Relaxed surfaces of MnNi2 (I4/mmm)

Miller indices refer to the conventional cell with roughly a = 2.6 Å, c = 10.5 Å. A slab's termination, or an adsorbate's site, needn't be the most stable one. Unless it was free, the lattice is the bulk crystal's, which may come from another functional.

A (103) slab (12 Mn and 24 Ni atoms), relaxed in r2SCAN:
36
Lattice="5.1132 0 0 1.3052 6.4578 0 0 0 24.6085" pbc="T T F"
Mn 1.263 3.412 7.046
Mn 3.82 3.412 7.046
Ni 2.537 1.187 7.194
Ni 5.094 1.187 7.194
Ni 2.55 5.585 7.29
Ni 5.106 5.585 7.29
Mn 1.256 1.886 9.194
Mn 3.813 1.886 9.194
Ni 2.538 4.048 9.221
Ni 5.094 4.048 9.221
Ni 1.271 6.144 9.25
Ni 3.827 6.144 9.25
Mn 1.234 0.396 11.29
Mn 3.791 0.396 11.29
Ni 2.522 2.57 11.293
Ni 5.079 2.57 11.293
Ni 1.251 4.655 11.252
Ni 3.807 4.655 11.252
Ni 1.232 3.141 13.316
Ni 3.789 3.141 13.316
Mn 2.52 5.314 13.319
Mn 5.077 5.314 13.319
Ni 2.504 1.055 13.357
Ni 5.06 1.055 13.357
Ni 1.217 1.662 15.387
Ni 3.773 1.662 15.387
Mn 2.498 3.824 15.415
Mn 5.055 3.824 15.415
Ni 1.232 6.024 15.358
Ni 3.789 6.024 15.358
Ni 1.204 0.125 17.318
Ni 3.761 0.125 17.318
Ni 1.217 4.523 17.415
Ni 3.774 4.523 17.415
Mn 2.491 2.299 17.562
Mn 5.048 2.299 17.562

A (110) slab (6 Mn and 12 Ni atoms), relaxed in r2SCAN:
18
Lattice="3.6029 0 0 -1.8015 5.1959 0 0 0 23.3506" pbc="T T F"
Mn 1.801 0 6.938
Ni 0 1.827 7.291
Ni 1.801 3.369 7.291
Mn 0 0 8.903
Ni 1.801 1.741 8.978
Ni 0 3.455 8.978
Mn 1.801 0 10.774
Ni 0 1.765 10.772
Ni 1.801 3.431 10.772
Mn 0 0 12.577
Ni 1.801 1.765 12.58
Ni 0 3.431 12.58
Mn 1.801 0 14.448
Ni 0 1.741 14.373
Ni 1.801 3.455 14.373
Ni 1.801 1.827 16.06
Ni 0 3.369 16.06
Mn 0 0 16.414

A (001) slab (4 Mn and 8 Ni atoms), relaxed in r2SCAN:
12
Lattice="3.6029 0 0 0 3.6283 0 0 0 23.0133" pbc="T T F"
Ni 0 0 7.205
Ni 1.801 1.814 7.205
Mn 1.801 0 8.891
Mn 0 1.814 8.891
Ni 0 0 10.684
Ni 1.801 1.814 10.684
Ni 1.801 0 12.329
Ni 0 1.814 12.329
Mn 0 0 14.123
Mn 1.801 1.814 14.123
Ni 1.801 0 15.808
Ni 0 1.814 15.808

A (102) slab (20 Mn and 40 Ni atoms), relaxed in r2SCAN:
60
Lattice="5.1132 0 0 0.0359 11.5816 0 0 0 25.3349" pbc="T T F"
Ni 2.553 6.172 7.31
Ni 5.11 6.172 7.31
Mn 1.242 4.039 7.398
Mn 3.799 4.039 7.398
Ni 2.529 1.897 7.945
Ni 5.086 1.897 7.945
Ni 1.276 11.475 8.396
Ni 3.833 11.475 8.396
Mn 2.549 9.3 8.516
Mn 5.106 9.3 8.516
Ni 1.264 7.177 9.054
Ni 3.821 7.177 9.054
Ni 2.532 5.096 9.438
Ni 5.089 5.096 9.438
Mn 1.257 2.948 9.787
Mn 3.813 2.948 9.787
Ni 2.518 0.802 10.231
Ni 5.074 0.802 10.231
Ni 1.264 10.321 10.558
Ni 3.821 10.321 10.558
Mn 2.541 8.213 10.937
Mn 5.098 8.213 10.937
Ni 1.25 6.042 11.315
Ni 3.806 6.042 11.315
Ni 2.523 3.995 11.723
Ni 5.08 3.995 11.723
Mn 1.234 1.85 12.116
Mn 3.791 1.85 12.116
Ni 2.536 11.267 12.465
Ni 5.092 11.267 12.465
Ni 1.254 9.222 12.87
Ni 3.811 9.222 12.87
Mn 2.52 7.057 13.219
Mn 5.077 7.057 13.219
Ni 1.231 4.912 13.612
Ni 3.788 4.912 13.612
Ni 2.505 2.865 14.02
Ni 5.061 2.865 14.02
Mn 1.213 0.694 14.398
Mn 3.77 0.694 14.398
Ni 2.526 10.168 14.777
Ni 5.083 10.168 14.777
Ni 1.237 8.105 15.103
Ni 3.793 8.105 15.103
Mn 2.498 5.959 15.548
Mn 5.054 5.959 15.548
Ni 1.222 3.811 15.897
Ni 3.779 3.811 15.897
Ni 2.49 1.73 16.281
Ni 5.047 1.73 16.281
Mn 1.241 11.189 16.818
Mn 3.797 11.189 16.818
Ni 2.514 9.014 16.938
Ni 5.071 9.014 16.938
Ni 1.225 7.01 17.39
Ni 3.782 7.01 17.39
Mn 2.512 4.868 17.937
Mn 5.069 4.868 17.937
Ni 1.201 2.735 18.025
Ni 3.758 2.735 18.025
